Relaxed structures from a DFT study of Si (Fd-3m); in tension along [221]

They can include metastable forms, forms that only their symmetry keeps from distorting, and reference structures, such as a clean host or a free molecule. Many lattices were held, and may come from another functional.

The crystal (Si), relaxed in r2SCAN with its tensile strain held at 1% and its other strains free:
{"group": "C2/m", "cell": {"a": 6.653, "b": 3.843, "c": 3.881, "beta": 125.29}, "sites": [["Si", "4i", 0.1244, 0.5, 0.8738]]}

The crystal (Si), relaxed in r2SCAN with its tensile strain held at 2.5% and its other strains free:
{"group": "C2/m", "cell": {"a": 6.639, "b": 3.839, "c": 3.934, "beta": 125.36}, "sites": [["Si", "4i", 0.1236, 0.5, 0.8722]]}

The crystal (Si), relaxed in r2SCAN with its tensile strain held at 5% and its other strains free:
{"group": "C2/m", "cell": {"a": 6.623, "b": 3.831, "c": 4.023, "beta": 125.54}, "sites": [["Si", "4i", 0.1222, 0.5, 0.8701]]}

The crystal (Si), relaxed in r2SCAN with its tensile strain held at 7.5% and its other strains free:
{"group": "C2/m", "cell": {"a": 6.61, "b": 3.824, "c": 4.114, "beta": 125.81}, "sites": [["Si", "4i", 0.121, 0.5, 0.8685]]}

The crystal (Si), relaxed in r2SCAN with its tensile strain held at 10% and its other strains free:
{"group": "C2/m", "cell": {"a": 6.602, "b": 3.819, "c": 4.208, "beta": 126.16}, "sites": [["Si", "4i", 0.1199, 0.5, 0.8676]]}

The crystal (Si), relaxed in r2SCAN with its tensile strain held at 12.5% and its other strains free:
{"group": "C2/m", "cell": {"a": 6.589, "b": 3.815, "c": 4.301, "beta": 126.55}, "sites": [["Si", "4i", 0.1189, 0.5, 0.8668]]}

The crystal (Si), relaxed in r2SCAN with its tensile strain held at 15% and its other strains free:
{"group": "C2/m", "cell": {"a": 6.577, "b": 3.812, "c": 4.397, "beta": 127.07}, "sites": [["Si", "4i", 0.1178, 0.5, 0.8662]]}

The crystal (Si), relaxed in r2SCAN with its tensile strain held at 17.5% and its other strains free:
{"group": "C2/m", "cell": {"a": 6.563, "b": 3.809, "c": 4.494, "beta": 127.68}, "sites": [["Si", "4i", 0.1166, 0.5, 0.8658]]}

The crystal (Si), relaxed in r2SCAN with its tensile strain held at 20% and its other strains free:
{"group": "C2/m", "cell": {"a": 6.549, "b": 3.81, "c": 4.592, "beta": 128.31}, "sites": [["Si", "4i", 0.1157, 0.5, 0.8658]]}

The crystal (Si), relaxed in r2SCAN with its tensile strain held at 25% and its other strains free:
{"group": "C2/m", "cell": {"a": 6.494, "b": 3.812, "c": 4.782, "beta": 129.55}, "sites": [["Si", "4i", 0.1137, 0.5, 0.866]]}

The crystal (Si), relaxed in r2SCAN with its tensile strain held at 27.5% and its other strains free:
{"group": "C2/m", "cell": {"a": 6.583, "b": 3.825, "c": 4.846, "beta": 128.26}, "sites": [["Si", "4i", 0.121, 0.5, 0.8909]]}

The crystal (Si), relaxed in r2SCAN with its tensile strain held at 22.5% and its other strains free:
{"group": "C2/m", "cell": {"a": 6.519, "b": 3.81, "c": 4.69, "beta": 129.09}, "sites": [["Si", "4i", 0.1143, 0.5, 0.8649]]}

The crystal (Si), relaxed in PBEsol with its tensile strain held at 1% and its other strains free:
{"group": "C2/m", "cell": {"a": 6.647, "b": 3.84, "c": 3.878, "beta": 125.3}, "sites": [["Si", "4i", 0.1243, 0.5, 0.8737]]}

The crystal (Si), relaxed in PBEsol with its tensile strain held at 2.5% and its other strains free:
{"group": "C2/m", "cell": {"a": 6.631, "b": 3.835, "c": 3.931, "beta": 125.37}, "sites": [["Si", "4i", 0.1234, 0.5, 0.8719]]}

The crystal (Si), relaxed in PBEsol with its tensile strain held at 5% and its other strains free:
{"group": "C2/m", "cell": {"a": 6.611, "b": 3.825, "c": 4.021, "beta": 125.6}, "sites": [["Si", "4i", 0.1218, 0.5, 0.8694]]}

The crystal (Si), relaxed in PBEsol with its tensile strain held at 7.5% and its other strains free:
{"group": "C2/m", "cell": {"a": 6.588, "b": 3.819, "c": 4.113, "beta": 125.91}, "sites": [["Si", "4i", 0.1204, 0.5, 0.8673]]}

The crystal (Si), relaxed in PBEsol with its tensile strain held at 10% and its other strains free:
{"group": "C2/m", "cell": {"a": 6.573, "b": 3.808, "c": 4.209, "beta": 126.46}, "sites": [["Si", "4i", 0.1186, 0.5, 0.8655]]}

The crystal (Si), relaxed in PBEsol with its tensile strain held at 12.5% and its other strains free:
{"group": "C2/m", "cell": {"a": 6.546, "b": 3.799, "c": 4.307, "beta": 127.11}, "sites": [["Si", "4i", 0.1166, 0.5, 0.8633]]}

The crystal (Si), relaxed in PBEsol with its tensile strain held at 15% and its other strains free:
{"group": "C2/m", "cell": {"a": 6.515, "b": 3.797, "c": 4.408, "beta": 127.93}, "sites": [["Si", "4i", 0.1146, 0.5, 0.8612]]}

The crystal (Si), relaxed in PBEsol with its tensile strain held at 22.5% and its other strains free:
{"group": "C2/m", "cell": {"a": 6.277, "b": 3.763, "c": 4.575, "beta": 131.07}, "sites": [["Si", "4i", 0.2419, 0, 0.3395]]}

The crystal (Si), relaxed in PBEsol with its tensile strain held at 21.25% and its other strains free:
{"group": "C2/m", "cell": {"a": 6.346, "b": 3.775, "c": 4.689, "beta": 131.94}, "sites": [["Si", "4i", 0.1031, 0.5, 0.8466]]}

The crystal (Si), relaxed in PBEsol with its tensile strain held at 20% and its other strains free:
{"group": "C2/m", "cell": {"a": 6.387, "b": 3.779, "c": 4.63, "beta": 130.92}, "sites": [["Si", "4i", 0.1062, 0.5, 0.8507]]}

The crystal (Si), relaxed in PBEsol with its tensile strain held at 18.55% and its other strains free:
{"group": "C2/m", "cell": {"a": 6.434, "b": 3.786, "c": 4.562, "beta": 129.82}, "sites": [["Si", "4i", 0.1095, 0.5, 0.8549]]}

The crystal (Si), relaxed in PBEsol with its tensile strain held at 17.5% and its other strains free:
{"group": "C2/m", "cell": {"a": 6.461, "b": 3.79, "c": 4.517, "beta": 129.24}, "sites": [["Si", "4i", 0.1113, 0.5, 0.8571]]}

The crystal (Si), relaxed in RPBE with its tensile strain held at 1% and its other strains free:
{"group": "C2/m", "cell": {"a": 6.724, "b": 3.884, "c": 3.922, "beta": 125.29}, "sites": [["Si", "4i", 0.1244, 0.5, 0.8738]]}

The crystal (Si), relaxed in RPBE with its tensile strain held at 2.5% and its other strains free:
{"group": "C2/m", "cell": {"a": 6.711, "b": 3.88, "c": 3.975, "beta": 125.35}, "sites": [["Si", "4i", 0.1236, 0.5, 0.8723]]}

The crystal (Si), relaxed in RPBE with its tensile strain held at 5% and its other strains free:
{"group": "C2/m", "cell": {"a": 6.696, "b": 3.872, "c": 4.066, "beta": 125.53}, "sites": [["Si", "4i", 0.1223, 0.5, 0.8703]]}

The crystal (Si), relaxed in RPBE with its tensile strain held at 7.5% and its other strains free:
{"group": "C2/m", "cell": {"a": 6.68, "b": 3.868, "c": 4.156, "beta": 125.73}, "sites": [["Si", "4i", 0.1212, 0.5, 0.8686]]}

The crystal (Si), relaxed in RPBE with its tensile strain held at 10% and its other strains free:
{"group": "C2/m", "cell": {"a": 6.677, "b": 3.862, "c": 4.251, "beta": 126.1}, "sites": [["Si", "4i", 0.1202, 0.5, 0.8681]]}

The crystal (Si), relaxed in RPBE with its tensile strain held at 12.5% and its other strains free:
{"group": "C2/m", "cell": {"a": 6.665, "b": 3.859, "c": 4.344, "beta": 126.43}, "sites": [["Si", "4i", 0.1193, 0.5, 0.8673]]}

The crystal (Si), relaxed in RPBE with its tensile strain held at 15% and its other strains free:
{"group": "C2/m", "cell": {"a": 6.655, "b": 3.856, "c": 4.44, "beta": 126.89}, "sites": [["Si", "4i", 0.1183, 0.5, 0.867]]}

The crystal (Si), relaxed in RPBE with its tensile strain held at 17.5% and its other strains free:
{"group": "C2/m", "cell": {"a": 6.642, "b": 3.854, "c": 4.536, "beta": 127.39}, "sites": [["Si", "4i", 0.1173, 0.5, 0.8669]]}

The crystal (Si), relaxed in RPBE with its tensile strain held at 20% and its other strains free:
{"group": "C2/m", "cell": {"a": 6.627, "b": 3.855, "c": 4.632, "beta": 127.91}, "sites": [["Si", "4i", 0.1165, 0.5, 0.8672]]}

The crystal (Si), relaxed in RPBE with its tensile strain held at 25% and its other strains free:
{"group": "C2/m", "cell": {"a": 6.63, "b": 3.865, "c": 4.799, "beta": 127.74}, "sites": [["Si", "4i", 0.1186, 0.5, 0.8799]]}

The crystal (Si), relaxed in RPBE with its tensile strain held at 23.75% and its other strains free:
{"group": "C2/m", "cell": {"a": 6.587, "b": 3.856, "c": 4.771, "beta": 128.57}, "sites": [["Si", "4i", 0.1155, 0.5, 0.8683]]}

The crystal (Si), relaxed in RPBE with its tensile strain held at 22.5% and its other strains free:
{"group": "C2/m", "cell": {"a": 6.604, "b": 3.856, "c": 4.723, "beta": 128.24}, "sites": [["Si", "4i", 0.1161, 0.5, 0.8683]]}
